Relaxed surfaces of Ge6Hf4Sc3Te (Pmmn)

Miller indices refer to the conventional cell with roughly a = 3.9 Å, b = 3.8 Å, c = 36.5 Å. A slab's termination, or an adsorbate's site, needn't be the most stable one. Unless it was free, the lattice is the bulk crystal's, which may come from another functional.

A (001) slab (12 Ge, 8 Hf, 6 Sc and 2 Te atoms), relaxed in r2SCAN+rVV10:
28
Lattice="3.8418 0 0 0 3.84 0 0 0 48.7167" pbc="T T F"
Te 2.881 2.88 7.453
Sc 0.96 0.96 8.356
Sc 2.881 2.88 10.514
Ge 0.96 0.96 10.998
Ge 0.96 2.88 12.833
Hf 2.881 0.96 13.294
Hf 0.96 2.88 15.52
Ge 2.881 0.96 15.979
Ge 2.881 2.88 17.804
Sc 0.96 0.96 18.252
Hf 2.881 2.88 20.528
Ge 0.96 0.96 20.928
Ge 0.96 2.88 22.797
Hf 2.881 0.96 23.24
Hf 0.96 2.88 25.476
Ge 2.881 0.96 25.919
Ge 2.881 2.88 27.789
Hf 0.96 0.96 28.188
Sc 2.881 2.88 30.465
Ge 0.96 0.96 30.913
Ge 0.96 2.88 32.738
Hf 2.881 0.96 33.196
Hf 0.96 2.88 35.422
Ge 2.881 0.96 35.884
Ge 2.881 2.88 37.718
Sc 0.96 0.96 38.203
Sc 2.881 2.88 40.361
Te 0.96 0.96 41.264

A (111) slab (48 Ge, 32 Hf, 24 Sc and 8 Te atoms), relaxed in r2SCAN+rVV10:
112
Lattice="5.4318 0 0 -2.7172 36.598 0 0 0 25.3245" pbc="T T F"
Ge 1.464 3.739 7.495
Ge 0.059 25.396 7.644
Ge 4.192 6.97 7.761
Hf 4.117 4.272 7.902
Sc 1.397 6.407 7.939
Ge 2.813 28.598 7.872
Te 4.069 16.957 8.042
Hf 2.691 25.944 8.068
Ge 1.483 13.56 8.205
Te 1.366 20.233 8.181
Hf 0.033 28.002 8.186
Ge 0.154 35.355 8.324
Sc 4.122 14.066 8.429
Ge 0.062 1.858 8.453
Sc 1.352 16.216 8.509
Ge -1.388 23.537 8.673
Hf -2.647 35.83 8.748
Sc -1.35 20.843 8.761
Hf 2.787 1.435 8.86
Ge 2.744 8.706 8.945
Sc 1.299 23.08 8.918
Ge 1.373 30.363 8.99
Ge 0.037 11.693 9.11
Ge -1.274 33.417 9.27
Hf 0.023 9.042 9.375
Sc -1.345 30.706 9.426
Hf 2.756 11.327 9.544
Hf 1.42 33.055 9.651
Hf 1.384 4.03 10.34
Ge 4.113 3.584 10.441
Sc 4.094 6.272 10.52
Hf -0.017 25.65 10.511
Ge 1.399 6.749 10.633
Ge 2.708 25.153 10.603
Hf 2.721 27.851 10.645
Ge 0.021 28.327 10.799
Sc 1.361 14.001 11.004
Sc 4.087 16.239 11.05
Ge 4.094 13.547 11.068
Te 1.368 17.018 11.226
Sc 1.38 20.529 11.235
Hf 0.002 35.594 11.163
Ge 2.741 35.109 11.265
Hf 0.036 1.2 11.361
Te -1.341 19.736 11.354
Ge 2.733 1.654 11.532
Sc -1.356 22.76 11.522
Ge 1.334 23.168 11.625
Hf 2.74 8.954 11.898
Ge 0.009 8.46 11.979
Hf 0.006 11.154 12.024
Sc 1.377 30.53 12.005
Ge -1.361 30.074 12.067
Ge 2.708 11.639 12.192
Hf -1.329 32.776 12.174
Ge 1.372 33.167 12.334
Ge 1.342 3.431 12.99
Ge 0.006 24.959 13.133
Hf 4.044 3.822 13.151
Sc 1.338 6.068 13.319
Ge 4.076 6.524 13.257
Hf 2.708 25.444 13.301
Ge 2.705 28.138 13.346
Hf -0.025 27.644 13.427
Ge 1.381 13.43 13.699
Sc 4.07 13.838 13.803
Ge -0.019 34.944 13.793
Te 4.056 16.862 13.97
Hf 2.678 35.398 13.963
Ge -0.026 1.489 14.059
Sc 1.335 16.069 14.09
Te 1.346 19.58 14.099
Hf 2.713 1.004 14.161
Sc -1.372 20.359 14.275
Sc 1.354 22.597 14.32
Ge -1.38 23.051 14.257
Ge 2.693 8.271 14.526
Hf -0.006 8.747 14.679
Ge 0.006 11.445 14.722
Ge 1.316 29.849 14.692
Hf 2.731 10.948 14.814
Sc -1.379 30.326 14.805
Ge -1.398 33.014 14.884
Hf 1.331 32.568 14.985
Hf 1.295 3.543 15.674
Hf -0.041 25.271 15.781
Sc 4.06 5.892 15.898
Hf 2.691 27.556 15.95
Ge 3.989 3.181 16.055
Ge 2.678 24.905 16.215
Ge 1.342 6.235 16.334
Sc 1.416 13.518 16.406
Ge -0.029 27.892 16.379
Hf -0.073 35.163 16.465
Hf 5.362 0.768 16.577
Sc 4.065 15.755 16.564
Ge 4.102 13.061 16.652
Sc 1.363 20.382 16.815
Sc -1.407 22.532 16.896
Ge 2.652 34.74 16.871
Ge 2.561 1.243 17
Hf 2.682 8.596 17.138
Te 1.348 16.365 17.144
Ge 1.231 23.038 17.119
Hf 0.024 10.654 17.256
Te -1.355 19.641 17.283
Sc 1.318 30.191 17.385
Hf -1.403 32.326 17.422
Ge -0.098 8 17.453
Ge -1.477 29.628 17.564
Ge 2.656 11.202 17.68
Ge 1.251 32.859 17.829

A (113) slab (48 Ge, 32 Hf, 24 Sc and 8 Te atoms), relaxed in r2SCAN+rVV10:
112
Lattice="5.4318 0 0 -2.7197 37.3955 0 0 0 25.0754" pbc="T T F"
Ge 1.455 15.094 7.544
Ge 2.837 10.112 7.709
Sc 4.092 15.573 7.837
Te 4.045 18.485 7.818
Ge 4.214 4.966 7.857
Ge -2.581 37.292 8.078
Hf 0.053 10.531 8.179
Sc 1.327 17.677 8.187
Hf 1.433 5.398 8.308
Ge -0.001 13.153 8.252
Te 1.393 21.868 8.326
Ge -1.222 32.16 8.286
Ge 1.397 8.088 8.358
Ge 0.11 27.096 8.428
Hf 2.767 0.322 8.564
Ge 2.803 2.963 8.562
Hf 2.713 12.674 8.608
Sc 1.418 32.62 8.589
Sc 4.094 7.604 8.675
Ge 1.411 35.281 8.834
Hf 0.089 2.493 8.933
Hf 2.751 27.541 8.917
Sc -1.321 22.411 8.972
Ge 2.749 30.181 8.987
Hf -1.335 34.812 9.146
Ge -1.333 25.093 9.203
Hf 0.024 29.666 9.301
Sc 1.346 24.614 9.402
Ge 4.059 14.711 10.387
Sc 1.337 15.173 10.372
Ge -0.021 9.545 10.603
Hf 2.68 10.055 10.57
Hf 4.098 4.879 10.702
Sc 4.074 17.379 10.709
Ge 1.395 4.433 10.752
Hf 2.704 37.173 10.928
Te 1.355 18.149 10.982
Ge 0.004 36.683 10.977
Hf -0.021 12.216 11.064
Ge 1.413 31.56 11.088
Sc -1.321 32.056 11.101
Sc 1.351 7.081 11.203
Ge 2.676 12.658 11.277
Ge 2.734 26.436 11.314
Hf 0.006 26.955 11.295
Hf 2.749 1.948 11.382
Ge 4.043 7.505 11.398
Te -1.32 20.944 11.393
Sc 1.403 21.769 11.379
Ge 0.017 2.373 11.611
Hf 1.378 34.235 11.611
Hf 2.759 29.097 11.77
Ge -1.354 34.618 11.82
Sc -1.329 23.943 11.936
Ge 0.026 29.549 11.981
Ge 1.364 24.337 12.099
Ge 1.345 14.242 12.976
Ge 2.683 9.03 13.095
Sc 4.039 14.636 13.139
Ge 4.063 3.961 13.255
Hf -0.049 9.482 13.306
Hf 1.332 4.344 13.465
Ge 2.693 36.206 13.464
Sc 1.306 16.81 13.696
Te 4.03 17.635 13.683
Ge -1.334 31.074 13.678
Hf -0.04 36.631 13.694
Hf 2.704 11.624 13.78
Ge -0.025 12.143 13.761
Ge 0.034 25.921 13.799
Sc 1.359 31.498 13.873
Sc 4.03 6.523 13.974
Ge 1.297 7.019 13.987
Hf 2.731 26.363 14.012
Hf 0.006 1.406 14.148
Ge 2.706 1.896 14.098
Te 1.355 20.43 14.093
Ge 1.315 34.146 14.323
Sc -1.364 21.2 14.366
Hf -1.388 33.7 14.373
Hf 0.03 28.524 14.506
Ge 2.73 29.034 14.472
Sc 1.373 23.406 14.704
Ge -1.35 23.868 14.689
Sc 1.364 13.965 15.673
Hf 2.685 8.913 15.774
Hf 4.044 3.767 15.929
Ge 4.042 13.486 15.873
Ge -0.04 8.398 16.088
Sc 4.031 16.168 16.103
Hf 2.62 36.086 16.143
Ge 1.299 3.298 16.241
Hf -0.041 11.038 16.158
Sc -1.385 30.975 16.4
Hf 2.662 0.861 16.512
Sc 1.291 5.959 16.486
Hf -0.004 25.905 16.468
Ge -0.093 35.616 16.514
Ge 2.599 11.483 16.647
Te 1.316 16.711 16.75
Ge 1.312 30.491 16.718
Ge 3.932 6.419 16.79
Ge 2.711 25.426 16.824
Hf 1.277 33.181 16.768
Sc 1.383 20.902 16.889
Hf 2.657 28.048 16.896
Ge 5.291 1.287 16.998
Sc -1.383 23.006 17.238
Ge -1.504 33.613 17.219
Te -1.335 20.094 17.257
Ge -0.127 28.467 17.366
Ge 1.255 23.485 17.531

A (112) slab (48 Ge, 32 Hf, 24 Sc and 8 Te atoms), relaxed in r2SCAN+rVV10 with the first 42 atoms held:
112
Lattice="5.4318 0 0 -0.0025 36.8991 0 0 0 25.9576" pbc="T T F"
Hf 2.714 1.704 11.189
Ge 5.43 2.145 11.254
Ge 4.07 30.814 11.402
Sc 1.354 31.258 11.469
Ge 1.355 14.03 11.65
Sc 4.071 14.477 11.717
Hf 4.07 33.508 11.803
Ge 1.354 33.905 11.863
Sc 1.355 16.655 12.041
Ge 5.429 25.699 12.014
Hf 2.713 26.15 12.081
Te 4.071 17.474 12.163
Ge 2.714 8.893 12.259
Hf 5.43 9.341 12.325
Hf 5.429 28.358 12.41
Ge 2.713 28.806 12.476
Te 1.355 20.224 12.572
Hf 2.714 11.549 12.654
Ge 5.43 11.999 12.721
Sc 4.071 21.044 12.694
Ge 4.073 3.793 12.873
Hf 1.357 4.19 12.932
Sc 1.355 23.222 13.018
Ge 4.071 23.669 13.085
Sc 4.073 6.441 13.267
Ge 1.357 6.885 13.333
Ge 5.429 35.554 13.481
Hf 2.713 35.995 13.546
Hf -0.001 1.304 13.875
Ge 2.715 1.745 13.941
Ge 1.355 30.414 14.089
Sc 4.071 30.858 14.155
Ge 4.073 13.63 14.337
Sc 1.357 14.077 14.403
Hf 1.355 33.109 14.49
Ge 4.071 33.505 14.549
Sc 4.073 16.255 14.727
Ge 2.714 25.3 14.701
Te 1.357 17.074 14.849
Hf -0.002 25.75 14.768
Ge -0.001 8.493 14.945
Hf 2.715 8.941 15.012
Ge 4.178 4.492 7.392
Hf 1.407 5.019 7.81
Ge 1.472 7.73 7.901
Sc 4.11 7.14 8.017
Ge 0.12 36.325 7.984
Ge 2.762 2.546 8.267
Hf 2.754 36.795 8.419
Hf 0.055 2.081 8.601
Ge 1.467 31.187 8.628
Ge 4.173 14.25 8.883
Sc 4.112 31.67 8.852
Ge 4.103 34.36 8.901
Te 1.34 17.656 9.038
Sc 1.384 14.743 9.098
Ge 2.788 26.13 9.179
Hf 1.362 33.91 9.208
Ge 5.43 9.335 9.312
Sc 4.056 16.873 9.4
Te 4.06 20.913 9.538
Ge 5.427 29.26 9.519
Hf 0 26.613 9.578
Hf 2.709 9.665 9.704
Ge 2.721 12.328 9.745
Hf 2.703 28.766 9.811
Hf 0.006 11.914 10.065
Sc 1.342 21.497 10.069
Ge 1.345 24.18 10.156
Ge 1.416 4.149 10.264
Hf 4.116 4.594 10.255
Sc 4.022 23.724 10.359
Sc 1.38 6.819 10.595
Ge 4.114 7.301 10.706
Ge 2.731 35.916 10.872
Hf 5.428 36.385 10.856
Hf 2.73 27.964 15.101
Ge 5.427 28.444 15.081
Hf 0.005 11.139 15.314
Ge 2.711 11.614 15.315
Te 4.052 19.831 15.363
Sc 1.332 20.646 15.54
Hf 4.068 3.732 15.554
Sc 4.07 22.862 15.745
Ge 1.34 23.316 15.737
Ge 1.33 3.343 15.842
Sc 1.389 6.048 15.944
Hf 5.368 35.61 16.14
Ge 4.097 6.395 16.327
Hf 2.684 0.911 16.384
Ge 2.653 35.166 16.471
Ge 5.321 1.366 16.763
Sc 1.34 30.535 16.802
Hf 4.014 32.758 17.024
Sc 4.142 13.577 17.052
Ge 4.036 30.065 17.1
Ge 1.395 13.108 17.239
Sc 1.375 15.789 17.344
Hf 2.7 25.484 17.34
Ge 1.24 33.225 17.377
Hf 0.001 8.62 17.534
Hf 5.371 27.645 17.56
Ge 2.653 7.992 17.74
Ge 5.418 25.023 17.676
Hf 2.747 10.662 17.765
Te 4.089 16.375 17.897
Ge 2.586 28.113 17.972
Sc 4.08 20.515 18.108
Ge 5.379 11.19 18.208
Sc 1.316 22.632 18.322
Te 1.364 19.719 18.501
Ge 3.956 23.138 18.563

A (112) slab (48 Ge, 32 Hf, 24 Sc and 8 Te atoms), relaxed in r2SCAN+rVV10 with the first 46 atoms held:
112
Lattice="5.4318 0 0 -0.0025 36.8991 0 0 0 25.5973" pbc="T T F"
Sc 4.073 16.255 10.825
Ge 2.714 25.3 10.798
Te 1.357 17.074 10.947
Hf -0.002 25.75 10.865
Ge -0.001 8.493 11.043
Hf 2.715 8.941 11.109
Hf 2.714 27.958 11.194
Ge -0.002 28.406 11.26
Hf -0.001 11.149 11.438
Te 4.073 19.825 11.356
Ge 2.715 11.599 11.505
Sc 1.357 20.644 11.478
Ge 1.358 3.394 11.657
Hf 4.074 3.79 11.716
Sc 4.073 22.822 11.802
Ge 1.357 23.269 11.869
Sc 1.358 6.041 12.051
Ge 4.074 6.485 12.117
Ge 2.714 35.154 12.265
Hf -0.002 35.595 12.33
Hf 2.717 0.904 12.659
Ge 0.001 1.345 12.725
Ge 4.073 30.014 12.873
Sc 1.357 30.458 12.939
Ge 1.358 13.23 13.12
Sc 4.074 13.677 13.187
Hf 4.073 32.709 13.274
Ge 1.357 33.106 13.333
Sc 1.358 15.855 13.511
Ge -0.001 24.9 13.484
Te 4.074 16.675 13.633
Hf 2.715 25.35 13.551
Ge 2.717 8.093 13.729
Hf 0.001 8.541 13.796
Hf -0.001 27.558 13.88
Ge 2.715 28.006 13.947
Te 1.358 19.425 14.042
Hf 2.717 10.749 14.124
Ge 0.001 11.2 14.191
Sc 4.074 20.244 14.164
Ge 4.075 2.994 14.343
Hf 1.359 3.391 14.402
Sc 1.358 22.422 14.489
Ge 4.074 22.87 14.555
Sc 4.075 5.641 14.737
Ge 1.359 6.085 14.803
Ge 4.183 30.777 7.426
Ge 1.466 13.827 7.675
Sc 1.389 31.315 7.697
Te 4.057 17.237 7.824
Sc 4.107 14.323 7.923
Ge 1.442 34.02 7.879
Ge 0.079 25.725 7.964
Hf 4.102 33.4 8.136
Ge 2.835 8.815 8.219
Sc 1.34 16.446 8.186
Te 1.348 20.513 8.317
Ge 2.702 28.858 8.305
Hf 2.723 26.212 8.365
Ge 0.011 11.911 8.53
Hf 0.055 9.285 8.584
Hf 5.417 28.354 8.594
Ge 4.176 3.687 8.829
Sc 4.063 21.093 8.85
Hf 2.728 11.449 8.861
Ge 4.065 23.778 8.936
Ge 1.389 6.858 9.107
Sc 1.309 23.322 9.144
Hf 1.402 4.149 9.186
Ge 0.04 35.637 9.304
Sc 4.087 6.379 9.39
Ge 2.767 1.72 9.731
Hf 2.752 35.92 9.721
Hf 0.042 1.337 10.06
Ge 1.391 30.374 10.224
Sc 4.094 30.868 10.263
Ge 4.086 13.592 10.483
Sc 1.353 14.048 10.488
Hf 1.39 33.096 10.6
Ge 4.126 33.516 10.738
Ge 5.38 34.743 14.856
Hf 2.682 35.216 14.991
Hf 5.402 0.503 15.321
Ge 2.675 0.994 15.329
Sc 4.074 30.069 15.603
Sc 1.407 13.176 15.846
Ge 1.342 29.635 15.892
Hf 1.33 32.392 15.912
Ge 4.083 12.721 16.051
Sc 4.085 15.407 16.141
Hf 5.422 25.03 16.13
Ge 4.033 32.699 16.294
Hf 2.728 8.134 16.394
Hf 2.669 27.196 16.4
Ge 2.707 24.566 16.451
Hf 5.429 10.287 16.627
Ge 0.005 7.642 16.684
Te 1.368 15.986 16.672
Sc 1.374 20.032 16.807
Ge 5.325 27.667 16.767
Hf 4.062 2.998 16.998
Ge 2.642 10.77 17.025
Sc 4.04 22.157 17.103
Te 4.09 19.243 17.167
Ge 1.329 2.537 17.291
Sc 1.321 5.228 17.347
Ge 1.251 22.65 17.316
Hf 5.368 34.933 17.467
Ge 3.966 5.714 17.578
Ge 2.571 34.299 17.729
Hf 2.656 0.068 17.773
Ge 5.291 0.605 18.205

A (110) slab (48 Ge, 32 Hf, 24 Sc and 8 Te atoms), relaxed in r2SCAN+rVV10 with the first 44 atoms held:
112
Lattice="5.4318 0 0 0 36.4971 0 0 0 25.8637" pbc="T T F"
Ge 4.075 3.431 11.574
Hf 1.359 3.832 11.574
Sc 4.075 6.107 11.574
Ge 1.359 6.556 11.574
Ge 4.075 13.376 11.574
Sc 1.359 13.828 11.574
Sc 4.075 16.03 11.574
Te 1.359 16.858 11.574
Te 4.075 19.639 11.574
Sc 1.359 20.467 11.574
Sc 4.075 22.669 11.574
Ge 1.359 23.121 11.574
Ge 4.075 29.941 11.574
Sc 1.359 30.39 11.574
Hf 4.075 32.665 11.574
Ge 1.359 33.066 11.574
Hf 0.002 1.117 12.932
Ge 2.718 1.562 12.932
Ge 0.002 8.385 12.932
Hf 2.718 8.838 12.932
Hf 0.002 11.07 12.932
Ge 2.718 11.525 12.932
Ge 0.002 24.972 12.932
Hf 2.718 25.427 12.932
Hf 0.002 27.66 12.932
Ge 2.718 28.112 12.932
Ge 0.002 34.935 12.932
Hf 2.718 35.381 12.932
Ge 1.36 3.431 14.29
Hf 4.076 3.832 14.29
Sc 1.36 6.107 14.29
Ge 4.076 6.556 14.29
Ge 1.36 13.376 14.29
Sc 4.076 13.828 14.29
Sc 1.36 16.03 14.29
Te 4.076 16.858 14.29
Te 1.36 19.639 14.29
Sc 4.076 20.467 14.29
Sc 1.36 22.669 14.29
Ge 4.076 23.121 14.29
Ge 1.36 29.941 14.29
Sc 4.076 30.39 14.29
Hf 1.36 32.665 14.29
Ge 4.076 33.066 14.29
Ge 2.856 1.624 7.403
Ge 0.14 34.873 7.403
Hf 0.061 1.026 7.753
Hf 2.776 35.471 7.753
Te 4.058 16.566 8.456
Te 1.342 19.931 8.456
Ge 1.387 3.406 8.587
Ge 4.103 33.091 8.587
Ge 4.182 6.59 8.771
Ge 1.459 13.176 8.804
Ge 4.175 23.321 8.804
Ge 1.466 29.907 8.771
Hf 4.086 3.818 8.944
Sc 1.397 6.078 8.935
Sc 4.101 13.7 8.943
Sc 1.341 15.845 8.931
Sc 4.057 20.652 8.931
Sc 1.385 22.797 8.943
Sc 4.113 30.419 8.935
Hf 1.37 32.679 8.944
Ge 2.718 8.39 9.937
Ge 0.004 11.41 9.947
Ge 2.72 25.087 9.947
Ge 0.002 28.107 9.937
Hf 2.744 1.103 10.238
Hf 0.028 35.394 10.238
Ge 0.04 1.597 10.304
Hf 5.422 8.762 10.285
Hf 2.722 11.049 10.316
Hf 0.006 25.448 10.316
Hf 2.706 27.735 10.285
Ge 2.756 34.9 10.304
Ge 5.424 11.529 15.548
Ge 2.708 24.968 15.548
Hf 2.681 1.173 15.568
Ge 2.697 8.337 15.557
Hf 5.426 8.837 15.627
Hf 2.717 11.03 15.612
Hf 0.002 25.467 15.612
Hf 2.71 27.661 15.627
Ge 5.413 28.16 15.557
Hf 5.397 35.324 15.568
Ge 5.387 1.501 15.945
Ge 2.671 34.996 15.945
Hf 1.324 3.82 16.844
Hf 4.039 32.677 16.844
Sc 4.093 15.959 16.945
Sc 1.377 20.538 16.945
Sc 4.087 6.046 16.974
Sc 1.42 13.717 16.983
Sc 4.136 22.78 16.983
Sc 1.371 30.452 16.974
Ge 3.979 3.309 17.135
Ge 1.264 33.188 17.135
Ge 4.105 13.281 17.234
Ge 1.389 23.216 17.234
Ge 1.362 6.495 17.312
Ge 4.078 30.002 17.312
Te 1.375 16.62 17.403
Te 4.091 19.877 17.403
Hf 2.699 8.873 18.118
Hf 0.023 10.923 18.103
Hf 2.738 25.574 18.103
Hf 5.414 27.624 18.118
Ge 5.344 8.279 18.449
Ge 2.628 28.218 18.449
Ge 2.656 11.512 18.463
Ge 5.372 24.985 18.463

A (110) slab (48 Ge, 32 Hf, 24 Sc and 8 Te atoms), relaxed in r2SCAN+rVV10 with the first 56 atoms held:
112
Lattice="5.4318 0 0 0 36.4971 0 0 0 24.5057" pbc="T T F"
Hf 2.717 1.117 10.216
Ge 0.001 1.562 10.216
Ge 2.717 8.385 10.216
Hf 0.001 8.838 10.216
Hf 2.717 11.07 10.216
Ge 0.001 11.525 10.216
Ge 2.717 24.972 10.216
Hf 0.001 25.427 10.216
Hf 2.717 27.66 10.216
Ge 0.001 28.112 10.216
Ge 2.717 34.935 10.216
Hf 0.001 35.381 10.216
Ge 4.075 3.431 11.574
Hf 1.359 3.832 11.574
Sc 4.075 6.107 11.574
Ge 1.359 6.556 11.574
Ge 4.075 13.376 11.574
Sc 1.359 13.828 11.574
Sc 4.075 16.03 11.574
Te 1.359 16.858 11.574
Te 4.075 19.639 11.574
Sc 1.359 20.467 11.574
Sc 4.075 22.669 11.574
Ge 1.359 23.121 11.574
Ge 4.075 29.941 11.574
Sc 1.359 30.39 11.574
Hf 4.075 32.665 11.574
Ge 1.359 33.066 11.574
Hf 0.002 1.117 12.932
Ge 2.718 1.562 12.932
Ge 0.002 8.385 12.932
Hf 2.718 8.838 12.932
Hf 0.002 11.07 12.932
Ge 2.718 11.525 12.932
Ge 0.002 24.972 12.932
Hf 2.718 25.427 12.932
Hf 0.002 27.66 12.932
Ge 2.718 28.112 12.932
Ge 0.002 34.935 12.932
Hf 2.718 35.381 12.932
Ge 1.36 3.431 14.29
Hf 4.076 3.832 14.29
Sc 1.36 6.107 14.29
Ge 4.076 6.556 14.29
Ge 1.36 13.376 14.29
Sc 4.076 13.828 14.29
Sc 1.36 16.03 14.29
Te 4.076 16.858 14.29
Te 1.36 19.639 14.29
Sc 4.076 20.467 14.29
Sc 1.36 22.669 14.29
Ge 4.076 23.121 14.29
Ge 1.36 29.941 14.29
Sc 4.076 30.39 14.29
Hf 1.36 32.665 14.29
Ge 4.076 33.066 14.29
Ge 2.829 1.617 7.363
Ge 0.063 8.296 7.375
Ge 2.769 11.537 7.356
Ge 0.053 24.96 7.356
Ge 2.779 28.201 7.375
Ge 0.113 34.88 7.363
Hf 0.038 1.035 7.677
Hf 2.714 8.891 7.672
Hf 5.404 10.946 7.681
Hf 2.688 25.551 7.681
Hf 5.43 27.606 7.672
Hf 2.754 35.462 7.677
Ge 4.045 6.513 8.541
Te 4.053 16.64 8.462
Te 1.337 19.857 8.462
Ge 1.329 29.984 8.541
Ge 1.367 3.406 8.582
Ge 1.323 13.306 8.605
Ge 4.039 23.191 8.605
Ge 4.083 33.091 8.582
Hf 4.069 3.766 8.908
Sc 1.319 6.104 8.871
Sc 4.005 13.736 8.867
Sc 1.335 15.982 8.912
Sc 4.051 20.515 8.912
Sc 1.289 22.761 8.867
Sc 4.035 30.393 8.871
Hf 1.353 32.731 8.908
Hf 2.718 11.047 15.545
Hf 0.002 25.45 15.545
Hf 2.707 1.164 15.572
Hf 0.03 8.772 15.577
Hf 2.746 27.725 15.577
Hf 5.423 35.333 15.572
Ge 5.419 1.515 15.939
Ge 2.74 8.385 15.915
Ge 0.003 11.413 15.911
Ge 2.719 25.084 15.911
Ge 0.024 28.112 15.915
Ge 2.703 34.982 15.939
Hf 1.349 3.897 16.827
Hf 4.065 32.6 16.827
Sc 4.063 6.035 16.92
Sc 1.337 13.7 16.921
Sc 4.094 15.846 16.935
Sc 1.378 20.651 16.935
Sc 4.053 22.797 16.921
Sc 1.347 30.462 16.92
Ge 4.013 3.323 17.13
Ge 1.272 6.599 17.098
Ge 3.978 13.179 17.059
Ge 1.262 23.318 17.059
Ge 3.988 29.898 17.098
Ge 1.297 33.175 17.13
Te 1.377 16.566 17.408
Te 4.093 19.931 17.408
